Relaxed surfaces of Hf3IrN (Cmcm)

Miller indices refer to the conventional cell with roughly a = 3.3 Å, b = 11.5 Å, c = 8.8 Å. A slab's termination, or an adsorbate's site, needn't be the most stable one. Unless it was free, the lattice is the bulk crystal's, which may come from another functional.

A (130) slab (30 Hf, 10 Ir and 10 N atoms), relaxed in r2SCAN:
50
Lattice="7.534 0 0 0 8.7488 0 0 0 26.0639" pbc="T T F"
Ir 2.373 6.562 7.691
Hf 5.016 6.562 7.733
Hf 0.183 4.867 7.894
Hf 0.183 8.256 7.894
N 5.535 4.387 8.078
N 5.535 8.736 8.078
Hf 3.314 0.487 8.376
Hf 3.314 3.888 8.376
Hf 5.975 2.187 8.5
Ir 1.187 2.187 8.688
Ir 0.151 6.562 9.91
Hf 2.944 6.562 10.174
Hf 5.605 4.878 10.327
Hf 5.605 8.245 10.327
N 3.404 0.015 10.521
N 3.404 4.359 10.521
Hf 1.195 0.514 10.826
Hf 1.195 3.861 10.826
Hf 3.878 2.187 10.954
Ir 6.583 2.187 11.112
Ir 5.601 6.562 12.46
Hf 0.791 6.562 12.615
Hf 3.467 4.874 12.771
Hf 3.467 8.249 12.771
N 1.276 0 13.032
N 1.276 4.374 13.032
Hf 6.619 0.5 13.293
Hf 6.619 3.875 13.293
Hf 1.76 2.187 13.449
Ir 4.485 2.187 13.604
Ir 3.503 6.562 14.951
Hf 6.208 6.562 15.11
Hf 1.357 4.888 15.238
Hf 1.357 8.235 15.238
N 6.682 4.39 15.543
N 6.682 8.733 15.543
Hf 4.481 0.504 15.737
Hf 4.481 3.871 15.737
Hf 7.142 2.187 15.89
Ir 2.401 2.187 16.154
Ir 1.365 6.562 17.376
Hf 4.111 6.562 17.564
Hf 6.771 4.861 17.688
Hf 6.771 8.262 17.688
N 4.551 0.013 17.986
N 4.551 4.361 17.986
Hf 2.369 0.493 18.17
Hf 2.369 3.882 18.17
Hf 5.07 2.187 18.33
Ir 0.179 2.187 18.373

A (011) slab (18 Hf, 6 Ir and 6 N atoms), relaxed in r2SCAN:
30
Lattice="3.2369 0 0 0 14.4668 0 0 0 24.7064" pbc="T T F"
Hf 0 13.659 7.689
Hf 1.618 10.987 7.849
Hf 0 3.057 8.401
N 1.618 4.581 8.802
Ir 1.618 0.939 8.855
N 0 11.915 9.017
Ir 1.618 8.363 9.063
Hf 0 6.064 9.31
Hf 1.618 12.778 10.328
Hf 0 10.11 10.35
Hf 0 1.051 11.032
Hf 1.618 3.725 10.965
Hf 1.618 7.698 11.682
Ir 0 5.578 12.121
N 1.618 1.943 12.353
N 0 9.176 12.353
Ir 0 12.774 12.585
Hf 1.618 10.654 13.024
Hf 1.618 0.16 13.741
Hf 0 2.834 13.675
Hf 1.618 5.574 14.378
Hf 0 8.241 14.356
Hf 0 12.288 15.397
Ir 1.618 9.989 15.643
N 0 6.437 15.69
Ir 1.618 2.946 15.851
N 1.618 13.771 15.905
Hf 0 0.828 16.305
Hf 1.618 7.365 16.857
Hf 0 4.693 17.018

A (131) slab (30 Hf, 10 Ir and 10 N atoms), relaxed in r2SCAN with the first 19 atoms held:
50
Lattice="7.534 0 0 2.086 9.0921 0 0 0 26.3242" pbc="T T F"
Hf 1.385 2.071 11.346
Hf 9.281 8.394 11.253
Ir 4.478 8.343 11.431
N 6.724 1.514 11.466
Ir 3.522 3.777 11.502
Hf 4.529 0.958 11.586
Hf 6.253 3.727 11.679
Hf 1.385 5.312 12.263
N 6.724 5.723 12.657
Hf 4.529 6.134 13.051
Hf 7.195 7.72 13.634
Hf 6.832 1.397 13.728
N 4.638 0.84 13.848
Ir 2.392 7.67 13.812
Ir 1.436 3.103 13.883
Hf 2.443 0.284 13.968
Hf 4.167 3.053 14.061
Hf 6.832 4.639 14.645
N 4.638 5.05 15.038
Hf 5.439 6.709 7.687
N 3.492 7.277 8.061
Hf 8.818 7.573 8.336
Hf 1.8 0.081 8.959
N 1.331 2.258 9.061
Hf 3.553 2.786 9.069
Ir 6.624 8.963 9.061
Hf 6.635 1.613 9.242
Ir 5.653 4.591 9.197
Hf 8.291 4.371 9.289
Hf 3.474 6.004 9.872
N 8.832 6.415 10.204
Hf 6.632 6.795 10.653
Hf 2.421 5.414 15.381
Hf 5.064 7.027 15.982
N 2.537 0.135 16.242
Hf 4.757 0.735 16.166
Ir 7.854 6.937 16.209
Ir 6.941 2.538 16.294
Hf 2.408 8.658 16.258
Hf 2.09 2.373 16.578
Hf 4.726 3.953 17.09
N 2.496 4.435 17.393
Hf 7.857 4.804 17.76
Hf 2.95 6.345 18.357
Ir 5.593 6.303 18.383
Hf 4.597 8.961 18.408
Hf 7.221 1.471 18.632
N 2.414 8.498 18.637
Ir 4.595 1.361 18.663
Hf 7.755 7.946 18.658

A (023) slab (48 Hf, 16 Ir and 16 N atoms), relaxed in r2SCAN:
80
Lattice="3.2369 0 0 0 38.7413 0 0 0 25.4075" pbc="T T F"
N 0 36.894 7.751
Ir 1.618 33.16 8.284
Ir 0 13.909 8.379
Hf 1.618 37.896 8.478
Hf 0 18.532 8.608
Hf 0 24.067 8.613
Hf 0 27.962 8.595
Hf 1.618 4.77 8.743
Hf 1.618 8.678 8.661
N 1.618 29.544 8.696
N 0 10.27 8.774
Hf 1.618 11.779 9.046
Hf 0 31.069 8.951
Hf 0 35.298 8.986
Hf 1.618 15.946 9.167
Hf 1.618 21.466 9.199
Hf 0 2.171 9.354
Ir 1.618 25.978 9.439
Ir 0 6.703 9.513
N 0 22.557 10.234
N 1.618 3.267 10.369
Ir 1.618 19.061 10.544
Ir 0 38.582 10.709
Hf 1.618 33.297 10.876
Hf 0 13.956 11.002
Hf 1.618 29.11 10.985
Hf 0 9.805 11.056
N 0 34.875 11.228
N 1.618 15.52 11.32
Hf 1.618 23.619 11.397
Hf 0 4.342 11.525
Hf 0 26.493 11.549
Hf 1.618 36.467 11.472
Hf 1.618 7.191 11.624
Hf 0 17.11 11.628
Ir 0 31.22 11.684
Ir 1.618 11.899 11.812
Hf 0 20.945 11.906
Hf 1.618 1.657 12.023
N 0 8.343 12.745
N 1.618 27.636 12.663
Hf 0 34.321 13.385
Hf 1.618 15.034 13.502
Ir 0 24.079 13.596
Ir 1.618 4.758 13.724
Hf 1.618 18.868 13.779
Hf 0 28.787 13.783
Hf 1.618 9.485 13.859
Hf 1.618 31.637 13.883
Hf 0 38.252 13.936
Hf 0 12.359 14.011
N 0 20.458 14.087
N 1.618 1.104 14.179
Hf 0 6.868 14.423
Hf 1.618 22.022 14.406
Hf 1.618 26.173 14.352
Hf 0 2.681 14.531
Ir 1.618 36.137 14.699
Ir 0 16.917 14.863
N 0 32.711 15.039
N 1.618 13.421 15.173
Ir 1.618 29.275 15.895
Ir 0 10 15.969
Hf 1.618 33.807 16.053
Hf 0 14.512 16.208
Hf 0 20.032 16.24
Hf 1.618 0.681 16.421
Hf 0 24.199 16.362
Hf 1.618 4.909 16.456
N 1.618 25.709 16.633
N 0 6.435 16.711
Hf 0 27.3 16.746
Hf 0 31.208 16.664
Hf 1.618 8.016 16.813
Hf 1.618 11.911 16.794
Hf 1.618 17.446 16.799
Hf 0 36.823 16.929
Ir 1.618 22.069 17.028
Ir 0 2.818 17.124
N 1.618 37.825 17.657
